Relaxed point defects in Ag2In2TeSe3 (C2)

Each is one defect in a periodic cell, named by the atoms that it adds and removes. Nearby atoms may have rearranged, and its site needn't be the most stable one. Unless it was free, the lattice is the bulk crystal's, which may come from another functional.

As in place of one Se atom (Ag12AsIn12Se17Te6, charge +1), loosely relaxed in r2SCAN+rVV10:
48
Lattice="3.9253 -9.2522 5.5737 3.9253 9.2522 5.5737 -5.6296 0 11.147" pbc="T T T"
Se 1.301 1.453 4.298
Ag -0.794 -0.088 4.876
Te 3.552 -7.153 6.014
Ag 1.75 -3.013 6.122
Ag 1.863 3.093 6.284
Se -0.133 -1.465 7.023
Se -0.138 4.673 7.014
As 2.559 -5.07 7.491
In 4.541 0.154 7.695
In 4.47 6.359 7.673
Se 2.453 7.856 8.283
In 4.886 -5.743 8.389
Se 2.516 1.619 8.376
In 0.544 -6.159 8.825
In 0.475 0.141 8.992
In 0.483 6.308 8.985
Se -1.448 -4.618 9.626
Se 5.308 -1.447 9.623
Se 5.062 4.744 9.61
Se -1.552 1.676 9.676
Ag -3.227 -0.147 10.43
Ag 3.224 3.04 10.467
Ag 3.444 -2.717 10.825
Te 1.065 -7.667 11.108
Te 0.976 -1.622 11.095
Te 1.136 4.698 11.142
Ag 5.62 0.034 11.75
Ag -0.871 2.968 11.847
Ag -1.181 -3.225 11.857
Se 3.578 1.472 12.544
Se -3.012 -1.441 12.621
Se -2.746 4.656 12.704
In 1.692 -6.016 13.244
In 1.626 -0.033 13.3
In 1.779 6.295 13.316
Se -0.209 7.908 13.898
Se -0.328 -4.545 13.972
Se -0.28 1.592 13.983
In -2.414 -5.969 14.604
In -2.272 0.083 14.614
In -2.152 6.366 14.581
Se 2.324 -1.565 15.288
Ag 0.545 3.036 16.048
Ag 0.475 -3.282 16.134
Te -1.609 -1.571 16.735
Te -1.623 4.653 16.688
Ag 2.841 -0.019 17.334
Se 0.975 1.624 18.24

As in place of one Se atom (Ag12AsIn12Se17Te6, charge +3), relaxed in r2SCAN+rVV10:
48
Lattice="3.9253 -9.2522 5.5737 3.9253 9.2522 5.5737 -5.6296 0 11.147" pbc="T T T"
As 0.912 1.386 3.363
Ag -0.717 -0.059 4.785
Te 3.876 -1.476 5.503
Ag 1.691 -2.974 6.125
Te 4.195 -7.84 6.335
Ag 1.819 3.368 6.795
Se -0.233 -1.422 6.963
In 4.601 6.179 7.638
In 4.523 0.079 7.71
In 4.576 -5.446 7.986
Se 2.315 -4.308 8.307
Se 2.568 7.659 8.31
Se 2.479 1.52 8.399
In 0.477 -6.052 8.944
In 0.379 0.083 9.015
In 0.478 6.269 9.008
Se 5.16 4.627 9.711
Se 5.232 -1.404 9.755
Se -1.576 1.631 9.771
Ag 3.264 -2.998 10.363
Ag 3.164 3.056 10.426
Ag -3.417 -0.069 10.602
Te 1.162 -7.678 11.104
Te 1.086 -1.53 11.159
Te 1.044 4.622 11.167
Ag -0.856 -3.359 11.839
Ag 5.76 -0.012 11.874
Ag -1.127 3.097 11.93
Se 3.653 -4.452 12.542
Se -2.815 -1.73 12.548
Se 3.822 1.623 12.522
In 1.787 -6.107 13.314
In 1.753 0.174 13.25
In 1.717 6.274 13.297
Se -0.319 1.615 13.932
Se -0.22 7.869 14.024
Se -0.221 -4.601 14.073
In -2.411 -5.892 14.267
In -2.367 0.072 14.408
In -2.26 6.395 14.618
Se 2.45 -1.38 15.237
Se 2.351 4.637 15.252
Ag 0.478 -2.891 15.966
Ag 0.47 2.968 16.043
Te -1.733 4.526 16.631
Ag 3.006 -0.09 17.442
Se 1.01 -4.315 18.126
Se 1.01 1.495 18.17

As in place of one Se atom (Ag12AsIn12Se17Te6, charge +2, atomic moments summing to 0.7 μB), relaxed in r2SCAN+rVV10:
48
Lattice="3.9253 -9.2522 5.5737 3.9253 9.2522 5.5737 -5.6296 0 11.147" pbc="T T T"
As 0.909 1.383 3.344
Ag -0.71 -0.062 4.773
Ag 1.693 -2.967 6.122
Te 4.205 -7.811 6.287
Ag 1.815 3.377 6.791
Se -0.239 -1.416 6.972
In 4.582 6.191 7.64
In 4.518 0.083 7.7
In 4.588 -5.454 7.984
Se 2.329 -4.31 8.3
Se 2.538 7.651 8.311
Se 2.482 1.525 8.403
In 0.482 -6.04 8.946
In 0.399 0.073 9.023
In 0.458 6.26 9.01
Se 5.244 -1.395 9.736
Se 5.157 4.63 9.707
Se -1.563 1.615 9.764
Ag 3.279 -2.996 10.363
Ag 3.17 3.051 10.438
Ag -3.412 -0.085 10.612
Te 1.154 -7.676 11.098
Te 1.085 -1.541 11.167
Te 1.045 4.625 11.169
Ag -0.861 -3.38 11.857
Ag 5.78 0 11.87
Ag -1.123 3.08 11.926
Se 3.63 -4.461 12.549
Se 3.822 1.618 12.54
Se -2.823 -1.742 12.566
In 1.756 0.17 13.244
In 1.777 -6.127 13.314
In 1.719 6.281 13.297
Se -0.306 1.609 13.933
Se -0.219 7.867 14.024
Se -0.217 -4.617 14.091
In -2.408 -5.899 14.3
In -2.381 0.102 14.39
In -2.26 6.398 14.611
Se 2.447 -1.377 15.239
Se 2.353 4.64 15.243
Ag 0.473 -2.884 15.974
Ag 0.47 2.967 16.049
Te -1.76 -1.452 16.633
Te -1.734 4.536 16.632
Ag 3.001 -0.082 17.444
Se 1.018 -4.322 18.125
Se 1.006 1.506 18.185

As in place of one Se atom (Ag24AsIn24Se35Te12, charge -1), loosely relaxed in r2SCAN+rVV10:
96
Lattice="1.1105 9.2522 11.1472 -1.1105 9.2522 -11.1472 -13.4801 6.1681 -0.0005" pbc="T T T"
Se -5.2 10.878 -9.696
Se -11.907 13.97 -9.681
Se -2.53 7.766 -8.371
Se -9.246 10.851 -8.357
In -4.526 12.471 -7.719
In -11.413 15.658 -7.678
Se -6.556 13.965 -7.026
As -13.391 17.046 -6.867
Ag -1.754 9.244 -6.331
Ag -8.493 12.328 -6.303
Te -3.95 10.795 -5.576
Te -10.636 13.909 -5.607
Ag -12.807 12.373 -4.86
Ag -6.086 15.413 -4.853
Ag -12.806 18.458 -4.856
Ag -6.106 9.233 -4.848
Se -1.303 7.802 -4.139
Se -8.036 10.88 -4.126
Se -1.262 13.961 -4.121
Se -8.036 17.045 -4.138
In -10.054 15.517 -3.457
In -3.293 6.286 -3.423
In -10.046 9.376 -3.414
In -3.288 12.455 -3.449
Se -5.337 7.774 -2.79
Se -12.086 10.87 -2.809
Se -5.332 13.942 -2.791
Se -12.053 17.034 -2.75
In -0.625 9.376 -2.162
In -7.376 18.617 -2.159
In -0.619 3.189 -2.132
In -7.381 6.3 -2.133
In -7.377 12.458 -2.145
In -0.635 15.541 -2.145
Se -2.641 4.701 -1.453
Se -9.395 7.802 -1.43
Se -2.636 10.892 -1.449
Se -9.381 13.973 -1.446
Se -2.64 17.061 -1.438
Se -9.37 20.142 -1.443
Ag -4.57 3.059 -0.727
Ag -11.334 6.159 -0.689
Ag -4.58 9.251 -0.739
Ag -11.318 12.32 -0.742
Ag -4.574 15.412 -0.732
Ag -11.307 18.509 -0.701
Te -6.721 4.639 -0.003
Te -13.468 7.768 0.009
Te -6.758 10.796 -0.008
Te -13.476 13.891 -0.01
Te -6.742 16.975 -0.005
Te -13.471 20.076 0.011
Ag -2.168 6.169 0.696
Ag -2.151 12.333 0.727
Ag -8.903 15.406 0.731
Ag -2.128 18.516 0.722
Ag -8.882 21.576 0.733
Ag -8.928 9.242 0.754
Se -4.1 7.809 1.432
Se -10.88 10.883 1.432
Se -4.115 13.95 1.432
Se -10.838 17.047 1.461
In -6.122 12.441 2.137
In -12.848 15.526 2.149
In -6.097 18.62 2.143
In -12.816 21.754 2.138
In -6.114 6.299 2.152
In -12.823 9.293 2.289
Se -1.415 4.697 2.737
Se -8.142 7.759 2.785
Se -1.404 10.859 2.788
Se -8.155 13.933 2.789
In -3.447 9.368 3.426
In -10.195 12.42 3.408
In -3.439 15.528 3.408
In -10.185 18.634 3.438
Se -5.46 10.879 4.13
Se -12.198 13.949 4.131
Se -5.451 17.036 4.125
Se -12.188 20.157 4.126
Ag -0.654 6.113 4.829
Ag -7.413 9.239 4.836
Ag -0.64 12.339 4.84
Ag -7.4 15.405 4.845
Te -2.799 7.716 5.567
Te -9.557 10.816 5.591
Te -2.817 13.892 5.571
Te -9.56 16.977 5.582
Ag -4.983 12.325 6.301
Ag -11.72 15.396 6.304
Se -0.173 10.885 7.007
Se -6.908 13.98 7.026
In -2.175 9.366 7.713
In -8.925 12.465 7.715
Se -4.22 10.851 8.356
Se -10.961 13.949 8.379

As in place of one Se atom (Ag24AsIn24Se35Te12, atomic moments summing to 0.6 μB), loosely relaxed in r2SCAN+rVV10:
96
Lattice="1.1105 9.2522 11.1472 -1.1105 9.2522 -11.1472 -13.4801 6.1681 -0.0005" pbc="T T T"
Se -5.211 10.879 -9.71
Se -11.928 13.962 -9.696
Se -2.479 7.799 -8.357
Se -9.255 10.851 -8.37
In -4.555 12.492 -7.755
In -11.413 15.598 -7.697
Se -6.575 13.968 -7.023
As -13.384 17.089 -6.886
Ag -1.756 9.254 -6.274
Ag -8.497 12.313 -6.313
Te -3.93 10.834 -5.589
Te -10.64 13.896 -5.606
Ag -6.08 9.244 -4.859
Ag -12.799 12.356 -4.863
Ag -6.09 15.413 -4.857
Ag -12.827 18.474 -4.825
Se -1.288 7.784 -4.121
Se -8.018 10.878 -4.138
Se -1.276 13.983 -4.121
Se -8.034 17.047 -4.146
In -10.038 15.512 -3.461
In -3.308 6.276 -3.43
In -10.037 9.371 -3.43
In -3.287 12.472 -3.422
Se -5.347 7.768 -2.798
Se -12.075 10.864 -2.81
Se -5.337 13.947 -2.797
Se -12.058 17.016 -2.761
In -7.391 6.278 -2.153
In -7.368 18.612 -2.163
In -0.623 3.2 -2.145
In -0.633 9.369 -2.14
In -7.373 12.454 -2.149
In -0.631 15.561 -2.129
Se -2.645 4.704 -1.459
Se -9.38 13.967 -1.453
Se -9.373 20.132 -1.456
Se -9.392 7.795 -1.446
Se -2.643 10.885 -1.448
Se -2.646 17.062 -1.437
Ag -4.581 3.068 -0.736
Ag -11.332 6.158 -0.705
Ag -4.588 9.245 -0.746
Ag -11.32 12.324 -0.749
Ag -4.577 15.41 -0.736
Ag -11.308 18.503 -0.712
Te -6.737 4.639 -0.011
Te -13.471 7.75 0.01
Te -0.002 7.712 -0.006
Te -6.755 10.798 -0.007
Te -0.006 13.887 0.001
Te -6.745 16.966 -0.011
Ag -2.191 6.181 0.685
Ag -8.92 9.233 0.73
Ag -2.167 12.322 0.728
Ag -8.904 15.401 0.723
Ag -2.142 18.51 0.724
Ag -8.891 21.571 0.719
Se -4.129 7.805 1.431
Se -10.872 10.873 1.41
Se -4.099 13.972 1.439
Se -10.84 17.042 1.447
In -6.14 6.292 2.146
In -6.111 12.45 2.134
In -12.855 15.53 2.139
In -6.108 18.619 2.13
In -12.815 21.707 2.137
In -12.851 9.344 2.226
Se -1.429 4.72 2.732
Se -8.182 7.751 2.776
Se -1.414 10.851 2.784
Se -8.155 13.932 2.785
In -3.453 9.359 3.421
In -10.21 12.439 3.371
In -3.428 15.551 3.421
In -10.183 18.622 3.429
Se -5.466 10.876 4.123
Se -12.203 13.952 4.122
Se -5.448 17.051 4.121
Se -12.191 20.135 4.134
Ag -0.661 6.128 4.823
Ag -7.398 9.217 4.814
Ag -0.649 12.322 4.839
Ag -7.391 15.408 4.833
Te -9.574 10.771 5.54
Te -2.808 7.715 5.568
Te -2.815 13.89 5.559
Te -9.553 16.97 5.571
Ag -4.977 12.319 6.289
Ag -11.721 15.401 6.29
Se -0.172 10.88 7.011
Se -6.926 13.949 6.998
In -2.182 9.369 7.709
In -8.942 12.444 7.709
Se -4.222 10.856 8.35
Se -10.959 13.953 8.363

As in place of one Ag atom (Ag11AsIn12Se18Te6, charge +2), loosely relaxed in r2SCAN+rVV10:
48
Lattice="3.9253 -9.2522 5.5737 3.9253 9.2522 5.5737 -5.6296 0 11.147" pbc="T T T"
Se 1.244 1.748 4.012
Se 1.325 -4.553 4.141
As -0.523 -0.019 4.852
Te 3.886 -1.559 5.552
Te 3.885 4.658 5.612
Ag 1.677 -3.039 6.287
Ag 1.755 3.02 6.271
Se -0.288 -1.487 7.126
In 4.504 -5.873 7.552
In 4.604 0.085 7.69
In 4.613 6.271 7.749
Se 2.553 1.578 8.308
Se 2.486 -4.474 8.37
Se 2.507 7.846 8.419
In 0.513 -6.064 8.875
In 0.534 0.146 9.065
In 0.389 6.305 9.094
Se 5.188 -1.446 9.728
Se -1.514 1.61 9.729
Se -1.486 -4.637 9.768
Ag 3.31 3.042 10.35
Ag -3.466 -0.011 10.415
Ag 3.259 -3.071 10.476
Te 1.239 -7.799 11.089
Te 1.16 4.603 11.131
Te 1.079 -1.546 11.181
Ag -1.091 -3.096 11.885
Ag 5.676 0.034 11.857
Ag -1.033 3.09 11.862
Se 3.701 1.607 12.544
Se 3.825 -4.509 12.608
Se -3 -1.433 12.586
In 1.871 -6.048 13.344
In 1.663 0.15 13.3
In 1.653 6.147 13.381
Se -0.257 -4.647 13.846
Se -0.348 1.669 13.964
Se -0.291 7.74 13.979
In -2.318 -6.091 14.539
In -2.327 0.115 14.573
In -2.369 6.304 14.601
Se 2.317 -1.432 15.287
Ag 0.392 -3.148 15.913
Ag 0.413 3.09 16.054
Te -1.694 -7.703 16.711
Ag 2.928 -0.102 17.46
Se 0.974 -4.481 18.133
Se 1.005 1.579 18.129

As in place of one In atom (Ag12AsIn11Se18Te6, charge +2), loosely relaxed in r2SCAN+rVV10:
48
Lattice="3.9253 -9.2522 5.5737 3.9253 9.2522 5.5737 -5.6296 0 11.147" pbc="T T T"
Se 1.271 1.684 3.998
Se 1.222 -4.554 4.171
Ag -0.619 -0.001 4.87
Te 3.9 -1.489 5.577
Te 3.928 -7.617 5.688
Ag 1.715 3.053 6.223
Ag 1.807 -3.154 6.33
Se -0.114 -1.49 7.001
As 4.575 -6.055 7.725
In 4.562 0.178 7.715
In 4.536 6.265 7.733
Se 2.669 -4.644 8.342
Se 2.487 1.632 8.308
Se 2.52 7.765 8.395
In 0.473 -6.12 8.981
In 0.491 0.111 9.002
In 0.452 6.296 9.006
Se -1.456 -4.524 9.687
Se 5.236 -1.39 9.72
Se -1.542 1.611 9.691
Ag 3.336 -3.104 10.394
Ag -3.526 0.031 10.433
Ag 3.145 3.085 10.408
Te 1.135 -7.713 11.148
Te 1.147 -1.567 11.12
Te 1.005 4.642 11.181
Ag -1.039 -3.089 11.874
Ag 5.714 -0.024 11.916
Ag -1.132 3.049 11.882
Se 3.747 1.626 12.538
Se 3.753 -4.529 12.583
Se -3.013 -1.481 12.555
In 1.753 -6.046 13.289
In 1.751 0.094 13.276
In 1.747 6.307 13.292
Se -0.286 -4.55 13.941
Se -0.259 1.63 13.939
Se -0.312 7.785 13.944
In -2.262 0.086 14.486
In -2.355 -5.969 14.576
In -2.326 6.305 14.667
Se 2.345 -1.473 15.293
Ag 0.41 -3.132 16.029
Ag 0.549 3.079 16.02
Te -1.672 4.576 16.729
Ag 2.896 -0.029 17.422
Se 0.828 -4.615 18.217
Se 0.994 1.634 18.213

As in place of one In atom (Ag12AsIn11Se18Te6), relaxed in r2SCAN+rVV10:
48
Lattice="3.9253 -9.2522 5.5737 3.9253 9.2522 5.5737 -5.6296 0 11.147" pbc="T T T"
Se 1.259 -4.556 4.11
Se 1.23 1.485 4.093
Ag -0.72 -0.104 4.861
Te 3.874 4.606 5.532
Te 3.998 -7.529 5.795
Ag 1.741 -3.05 6.219
Ag 1.717 2.98 6.196
Se -0.195 -1.46 7.049
In 4.566 6.248 7.67
In 4.556 0.12 7.753
As 4.615 -5.888 7.884
Se 2.424 -4.532 8.284
Se 2.502 1.612 8.337
Se 2.534 7.74 8.326
In 0.43 -6.036 8.987
In 0.483 0.117 9.016
In 0.494 6.262 8.972
Se 5.238 -1.446 9.735
Se -1.53 1.633 9.707
Ag 3.289 -3.148 10.348
Ag 3.234 3.06 10.415
Ag -3.509 0.057 10.496
Te 1.108 -7.688 11.125
Te 1.137 -1.559 11.137
Te 1.102 4.66 11.162
Ag -1.038 -3.127 11.85
Ag 5.762 0.035 11.87
Ag -1.03 3.037 11.895
Se 3.764 -4.558 12.558
Se -2.97 -1.489 12.584
Se 3.756 1.627 12.573
In 1.759 -6.059 13.279
In 1.75 0.113 13.272
In 1.714 6.303 13.323
Se -0.283 -4.577 13.923
Se -0.291 1.58 13.961
Se -0.295 7.82 13.998
In -2.331 6.282 14.523
In -2.324 0.07 14.588
In -2.31 -6.034 14.653
Se 2.459 -1.422 15.262
Se 2.329 4.689 15.285
Ag 0.498 -3.037 15.905
Ag 0.425 3.021 16.068
Te -1.658 -1.547 16.747
Ag 2.896 -0.02 17.468
Se 0.985 -4.494 18.057
Se 0.966 1.619 18.252

Cd in place of one In atom (Ag12CdIn11Se18Te6, charge -1), relaxed in r2SCAN+rVV10:
48
Lattice="3.9253 -9.2522 5.5737 3.9253 9.2522 5.5737 -5.6296 0 11.147" pbc="T T T"
Se 1.304 -4.535 4.095
Se 1.276 1.608 4.157
Ag -0.651 -0.009 4.853
Te 3.915 -7.698 5.576
Te 3.898 4.664 5.561
Ag 1.731 -3.12 6.293
Ag 1.786 3.024 6.299
Se -0.188 -1.446 7.027
Cd 4.561 -6.027 7.731
In 4.558 0.087 7.714
In 4.567 6.303 7.699
Se 2.479 -4.535 8.358
Se 2.536 1.591 8.385
Se 2.519 7.779 8.357
In 0.496 -6.005 9.005
In 0.48 0.119 9.009
In 0.489 6.285 8.997
Se -1.562 -4.547 9.711
Se 5.204 -1.484 9.695
Se -1.517 1.641 9.712
Ag 3.25 -3.124 10.419
Ag -3.486 0.018 10.437
Ag 3.318 3.061 10.433
Te 1.099 -7.693 11.146
Te 1.154 4.638 11.138
Te 1.113 -1.527 11.159
Ag 5.693 -0.021 11.847
Ag -1.052 -3.108 11.871
Ag -1.019 3.09 11.89
Se 3.769 -4.554 12.594
Se -2.971 -1.441 12.598
Se 3.762 1.629 12.615
In 1.745 -6.05 13.292
In 1.742 0.136 13.298
In 1.739 6.287 13.302
Se -0.299 -4.574 13.93
Se -0.312 1.588 13.94
Se -0.278 7.786 13.948
In -2.332 6.28 14.512
In -2.322 -6.097 14.59
In -2.374 0.127 14.62
Se 2.407 -1.452 15.268
Ag 0.481 -3.11 15.998
Ag 0.412 3.072 15.992
Te -1.702 -1.568 16.72
Ag 2.87 -0.023 17.455
Se 0.978 -4.527 18.139
Se 0.918 1.622 18.146

Cd in place of one In atom (Ag12CdIn11Se18Te6, charge +1), relaxed in r2SCAN+rVV10:
48
Lattice="3.9253 -9.2522 5.5737 3.9253 9.2522 5.5737 -5.6296 0 11.147" pbc="T T T"
Cd 1.337 3.293 2.632
Se 1.275 1.413 4.333
Ag -0.781 -0.157 4.897
Te 3.963 -1.641 5.659
Te 3.64 -7.252 5.953
Ag 1.721 -3.146 6.269
Ag 1.868 3.073 6.274
Se -0.123 4.681 7.012
Se -0.12 -1.488 7.061
Se 2.659 -5.28 7.559
In 4.516 0.145 7.706
In 4.486 6.333 7.658
Se 2.462 7.816 8.297
Se 2.491 1.622 8.39
In 0.464 -6.215 8.808
In 0.437 0.161 9.016
In 0.478 6.291 9.002
Se -1.445 -4.605 9.618
Se 5.299 -1.426 9.647
Se 5.108 4.755 9.628
Se -1.591 1.709 9.682
Ag 3.224 3.103 10.428
Ag -3.471 0.114 10.572
Ag 3.434 -2.672 10.872
Te 1.108 -7.667 11.088
Te 0.959 -1.604 11.111
Te 1.135 4.711 11.181
Ag -1.226 -3.177 11.836
Ag 5.658 0.031 11.781
Ag -0.92 3.001 11.883
Se 3.582 1.479 12.475
Se -2.713 4.842 12.549
Se -3.039 -1.4 12.613
In 1.7 -5.992 13.23
In 1.612 -0.001 13.299
In 1.742 6.347 13.338
Se -0.36 -4.555 13.912
Se -0.337 1.559 13.996
Se -0.208 7.968 14.013
In -2.425 -5.997 14.569
In -2.183 6.375 14.55
In -2.321 0.03 14.706
Se 2.383 -1.479 15.292
Ag 0.461 -3.149 15.95
Ag 0.534 3.048 16.011
Te -1.636 4.654 16.662
Ag 2.892 -0.008 17.415
Se 0.948 1.611 18.204
